Relaxed structures from a DFT study of interstitial H near the interface of SiO2 on Si0.75Ge0.25(001) strained to Si

They can include metastable forms and reference structures, such as a clean host or a free molecule. Learned potentials proposed many of the starting structures, and made any amorphous part.

A periodic cell (Ge40H13O138Si226, charge -1), relaxed in HSE06:
417
Lattice="10.8886 10.8886 0 -10.8886 10.8886 0 0.5327 0.1803 30.2467" pbc="T T T"
O -8.061 8.201 0.177
O 2.812 8.196 0.162
O -2.586 2.709 0.29
O -2.559 13.603 0.277
H 1.598 4.257 0.508
Si 1.635 7.1 0.549
Si -6.94 9.326 0.646
Si -6.475 14.95 0.605
Si 4.428 15.013 0.65
Si 1.67 17.996 0.618
Si 3.947 9.292 0.657
Si -9.589 12.149 0.703
Si 1.298 12.162 0.731
Si -1.473 3.798 0.836
Si -3.413 7.379 0.801
Si -1.719 9.111 0.778
Si 7.243 12.443 0.794
Si -3.644 12.465 0.782
Si -3.457 18.268 0.809
Si -1.751 19.99 0.765
Si -1.448 14.674 0.864
Si 2.487 5.097 1.449
Si 2.835 16.314 1.861
Si -2.569 5.522 2.016
Si -5.294 8.21 1.957
Si 0.119 8.204 1.985
Si 5.552 8.166 2.008
Si -8.058 10.921 1.991
Si 2.828 10.908 1.99
Si -2.574 16.411 1.999
Si 0.095 19.095 1.981
Si 0.059 2.618 2.144
Si 8.288 10.838 2.117
Si -2.589 10.858 2.105
Si -5.198 13.672 2.081
Si 5.677 13.65 2.077
Si 0.06 13.499 2.186
Si 4.103 6.68 3.174
Si 1.501 4.049 3.321
Si -6.675 6.788 3.27
Si -6.671 12.302 3.332
Si 4.209 12.286 3.337
Si 1.517 14.96 3.321
Si -3.896 4.146 3.419
Si -1.17 6.81 3.389
Si 1.495 9.534 3.372
Si 6.846 9.54 3.408
Si -9.413 9.552 3.354
Si -4.022 9.557 3.416
Si -3.9 15.057 3.432
Si -1.189 17.7 3.387
Si -1.269 12.178 3.528
Si 9.621 12.18 3.484
Si 2.934 8.147 4.637
Ge 5.511 5.513 4.723
Si -8.014 8.175 4.667
Si -2.578 8.19 4.716
Si 2.878 13.647 4.723
Si -7.999 13.665 4.722
Si -2.593 19.081 4.721
Si -2.562 2.755 4.778
Ge 0.173 5.417 4.76
Ge 0.136 10.821 4.837
Ge -5.373 10.921 4.787
Ge 5.516 10.91 4.793
Si -2.576 13.655 4.788
Ge 0.15 16.302 4.758
Ge 5.535 16.344 4.755
Ge 0.128 21.732 4.827
Ge -3.936 6.844 6.15
Ge 1.565 6.85 6.121
Si -6.724 9.509 6.137
Si 4.154 9.504 6.138
Ge -9.36 12.292 6.148
Si -6.671 14.993 6.144
Ge 1.54 17.72 6.135
Si -1.208 4.069 6.166
Si -1.267 9.484 6.191
Ge -3.953 12.303 6.181
Ge 1.52 12.282 6.16
Ge 6.939 12.3 6.172
Si -1.216 14.953 6.18
Si 4.194 14.972 6.158
Ge -3.94 17.724 6.154
Si -1.269 20.38 6.178
Si -2.571 5.427 7.516
Si 2.881 5.449 7.536
Si -5.342 8.202 7.528
Si 0.129 8.155 7.523
Si 5.549 8.206 7.526
Si -8.036 10.876 7.529
Si -2.588 10.887 7.546
Si 2.859 10.876 7.535
Si 8.301 10.887 7.544
Si -5.337 13.661 7.544
Si 5.556 13.652 7.546
Si -2.57 16.323 7.524
Si 2.875 16.335 7.547
Si 0.117 19.052 7.524
Si 0.131 2.734 7.555
Si 0.129 13.621 7.561
Si 1.524 4.074 8.885
Si -1.23 6.798 8.869
Si 4.208 6.839 8.901
Si -3.965 9.537 8.891
Si 1.487 9.515 8.879
Si 6.923 9.537 8.89
Si -6.698 12.28 8.859
Si -1.251 12.265 8.913
Si 4.189 12.28 8.866
Si 9.64 12.267 8.908
Si -3.927 14.974 8.892
Si 1.52 14.959 8.895
Si 6.96 14.973 8.89
Si -1.23 17.689 8.877
Si 4.207 17.727 8.906
Si 1.486 20.403 8.877
Si -2.588 8.161 10.214
Si -2.59 19.053 10.217
Ge 0.123 5.411 10.261
Si 2.851 8.201 10.273
Ge -5.358 10.921 10.26
Ge 0.114 10.863 10.281
Ge 5.533 10.919 10.263
Si -8.004 13.629 10.264
Si -2.589 13.637 10.293
Si 2.888 13.63 10.271
Si 8.3 13.636 10.291
Ge -5.307 16.334 10.276
Ge 0.124 16.304 10.267
Ge 5.582 16.332 10.278
Si 2.849 19.091 10.275
Ge 0.112 21.753 10.28
Si -1.286 9.477 11.631
Si 9.603 9.478 11.632
Si -1.23 4.07 11.688
Ge -3.91 6.833 11.69
Ge 1.515 6.795 11.676
Si -6.723 9.576 11.667
Si 4.166 9.575 11.667
Ge -9.353 12.258 11.668
Ge -3.997 12.308 11.705
Ge 1.536 12.258 11.67
Ge 6.892 12.308 11.707
Si -6.663 14.961 11.675
Si -1.23 14.96 11.69
Si 4.226 14.962 11.681
Ge -3.911 17.721 11.69
Ge 1.517 17.684 11.681
Si 0.148 2.72 13.03
Si 0.047 8.115 13.005
Si -5.34 8.24 12.983
Si 5.549 8.24 12.983
Si -2.656 10.82 12.978
Si 8.233 10.82 12.98
Si 0.149 13.609 13.031
Si 0.047 19.004 13.006
Si -2.552 5.429 13.085
Si 2.919 5.426 13.059
Si -8.029 10.904 13.124
Si 2.86 10.903 13.125
Si -2.553 16.319 13.086
Si 2.92 16.315 13.065
Si -5.36 13.68 13.156
Si 5.53 13.678 13.16
Si -1.274 12.179 14.236
Si 9.614 12.18 14.238
Si 1.424 9.44 14.311
Si 1.424 20.328 14.311
Si 1.555 4.049 14.389
Si 4.263 6.89 14.357
Si -4.012 9.527 14.408
Si 6.877 9.525 14.41
Si 1.555 14.936 14.391
Si 4.263 17.78 14.359
Si -1.25 6.805 14.482
Si -6.715 12.313 14.548
Si -3.913 15.024 14.489
Si 6.977 15.023 14.49
Si -1.249 17.693 14.483
Si 4.173 12.31 14.552
Si 0.008 10.759 15.581
Si 10.897 10.759 15.581
Si 2.807 8.16 15.694
Si -2.513 13.536 15.678
Si 8.375 13.536 15.68
Si 2.806 19.05 15.695
Ge 0.204 5.412 15.785
Ge -5.121 5.747 15.829
Ge 5.77 5.749 15.83
Si -2.636 8.215 15.792
Si 8.255 8.214 15.794
Ge 0.204 16.299 15.786
Si 3.01 2.972 15.936
Ge -5.31 10.919 15.883
Ge 5.578 10.915 15.886
Si 3.008 13.857 15.939
O 1.062 0.885 16.318
O 1.057 11.772 16.324
Si -0.816 3.625 16.952
Si -0.818 14.514 16.954
Si 4.2 4.607 17.063
Si 1.808 6.573 17.1
Si -6.927 9.62 17.081
Si 3.963 9.612 17.087
Si -1.486 9.755 17.069
Si 9.405 9.755 17.071
Si -3.593 12.055 17.127
Si 7.295 12.052 17.128
Si 4.198 15.492 17.064
Si 1.808 17.461 17.1
Si 0.801 2.021 17.441
O 2.308 2.633 17.438
Si 0.797 12.908 17.448
O 2.304 13.521 17.441
Ge -3.963 7.181 17.496
Ge 6.931 7.179 17.502
O 3.02 5.607 17.63
O -2.524 10.911 17.624
O 8.366 10.909 17.625
O 3.019 16.494 17.63
H -7.857 10.547 17.779
H 3.032 10.541 17.782
H -1.255 4.007 18.305
O -5.874 14.874 18.328
H -1.266 14.899 18.303
O 5.013 14.87 18.328
O 1.089 7.215 18.41
O -0.905 8.964 18.384
O -4.088 12.915 18.421
O 6.797 12.91 18.423
O 1.087 18.099 18.411
O -0.904 19.85 18.385
Si -5.56 8.573 18.608
Si 5.334 8.569 18.616
O 0.3 1.26 18.777
O 0.3 12.148 18.786
O -3.349 4.477 19.132
Si -0.265 7.679 19.143
Si -4.58 14.3 19.092
Si 6.311 14.3 19.088
Si -0.265 18.568 19.147
O -1.306 6.427 19.179
O -3.353 15.367 19.153
O -1.307 17.316 19.194
Si -2.883 6.026 19.368
Si -2.884 16.917 19.385
O -4.962 9.857 19.458
O 5.925 9.861 19.458
O 4.756 7.545 19.769
O -6.158 7.552 19.753
Si 0.023 1.265 20.363
Si 0.025 12.149 20.372
O 0.15 8.158 20.629
O -5.068 13.996 20.585
O 5.833 14.007 20.586
O 0.157 19.052 20.629
O -1.561 12.093 20.747
O 9.326 12.09 20.735
O 0.659 2.625 20.922
O 0.668 13.505 20.931
O -3.141 6.316 20.957
Si -5.256 10.414 20.953
Si 5.635 10.42 20.953
O -10.194 10.799 20.958
O 0.69 10.79 20.967
O -6.252 11.679 21.012
O 4.646 11.691 21.012
O -3.14 17.21 20.974
O -7.644 13.858 21.256
O 3.256 13.871 21.252
Si -6.331 7.678 21.362
Si 4.569 7.684 21.376
Si -6.184 13.233 21.458
Si 4.715 13.245 21.459
O 1.593 4.979 21.649
Si 0.031 9.447 21.594
O -3.858 10.906 21.566
O 7.037 10.899 21.566
Si 0.043 20.345 21.59
O 3.051 7.27 21.731
O 1.591 15.864 21.662
O 3.039 18.162 21.728
Si 1.776 3.361 21.814
O -5.957 9.203 21.779
O 4.925 9.216 21.78
O -1.55 9.717 21.833
O 9.352 9.722 21.838
Si -2.303 11.146 21.846
Si 8.59 11.148 21.841
Si 1.786 14.247 21.818
O -5.365 6.677 22.168
O 5.539 6.704 22.205
Si -3.871 6.118 22.393
Si -3.862 17.01 22.416
Si 2.336 6.086 22.565
Si 2.33 16.979 22.57
O -3.905 4.568 22.875
O -3.916 15.454 22.876
O 0.756 9.164 22.997
O -5.671 13.413 22.981
O 5.225 13.424 22.984
O 0.783 20.068 22.987
O 1.515 2.842 23.316
O -2.16 11.821 23.295
O 8.733 11.834 23.285
O 1.54 13.717 23.318
O 3.469 5.255 23.362
O 3.472 16.163 23.369
O -3.182 6.992 23.567
O -3.154 17.853 23.602
O 1.347 6.715 23.665
O 1.334 17.61 23.664
Si -4.692 14.387 23.828
Si 6.209 14.393 23.831
H 1.939 3.265 24.067
H 1.973 14.14 24.064
Si 0.653 8.075 24.182
Si 0.668 18.987 24.177
O -0.872 7.73 24.49
O -0.864 18.683 24.496
Si -2.798 12.099 24.744
Si 8.098 12.097 24.737
O -3.681 13.45 24.663
O 7.216 13.452 24.667
Si 3.913 5.122 24.899
Si -2.319 7.219 24.918
O -5.573 15.223 24.894
O 5.329 15.233 24.897
Si 3.924 16.015 24.901
Si -2.29 18.128 24.943
O -3.699 10.817 25.194
O 7.191 10.813 25.174
O 1.346 8.653 25.499
O 1.382 19.555 25.486
O 2.724 4.248 25.576
O 4.074 6.581 25.552
O 2.741 15.12 25.562
O 4.077 17.465 25.575
O -2.22 5.8 25.702
O 9.34 12.332 25.739
O -1.559 12.356 25.744
O -2.122 16.728 25.75
O -2.937 8.369 25.883
O 7.952 8.378 25.904
O -5.446 8.838 25.992
O 5.442 8.835 25.98
H -8.045 10.622 26.136
H 2.834 10.604 26.097
Si -3.996 9.558 26.181
Si 6.883 9.567 26.175
O 0.768 2.703 26.426
O 0.771 13.585 26.41
Si -6.342 7.664 26.679
Si 4.543 7.66 26.664
Si 2.137 9.445 26.665
Si -8.744 9.452 26.676
Si -0.73 2.242 26.877
Si 2.043 3.584 26.887
Si -0.725 13.137 26.879
Si 2.041 14.471 26.867
O -1.551 3.611 27.183
Si -1.918 5.195 27.177
O -1.516 14.517 27.215
Si -1.899 16.097 27.226
O -7.654 8.394 27.286
O 3.233 8.393 27.27
O -7.735 13.522 27.564
O 3.139 13.535 27.58
O -5.558 15.026 27.632
O -3.931 10.157 27.69
O 6.922 10.196 27.671
O 5.332 15.041 27.668
O -0.671 6.052 27.776
O -5.494 6.832 27.788
O 5.385 6.818 27.77
O 1.085 9.97 27.777
O 1.627 15.674 27.845
O 1.068 20.839 27.777
O 1.632 4.77 27.888
O -5.488 12.296 27.895
O -0.689 16.932 27.935
O -3.262 5.397 28.049
O 5.364 12.339 28.006
O -3.275 16.28 28.037
O -0.547 12.077 28.095
O 10.34 12.075 28.099
Si -6.265 13.679 28.216
Si 4.585 13.726 28.269
Si -4.856 16.324 28.328
Si 6.048 16.342 28.345
Si -4.721 11.125 28.726
Si 0.541 5.585 28.762
Si 0.137 10.779 28.807
Si 11.011 10.767 28.807
Si 6.15 11.124 28.752
Si 0.584 16.434 28.813
O -0.957 9.763 29.442
O 9.908 9.751 29.43
O 1.285 6.839 29.453
O 1.398 17.628 29.531
H -3.154 7.311 29.614
O -5.778 10.217 29.553
O 5.11 10.193 29.565
H -3.188 18.195 29.621
O 7.213 11.835 29.727
O -3.685 11.865 29.71
O -0.177 4.573 29.782
O -6.336 13.903 29.809
O 4.416 14.045 29.846
O 0.014 15.376 29.876
O -5.1 16.216 29.925
O 5.804 16.253 29.949
H 2.433 2.321 29.951
H 2.389 13.295 30.018
O -9.927 11.226 30.1
O 0.976 11.264 30.091
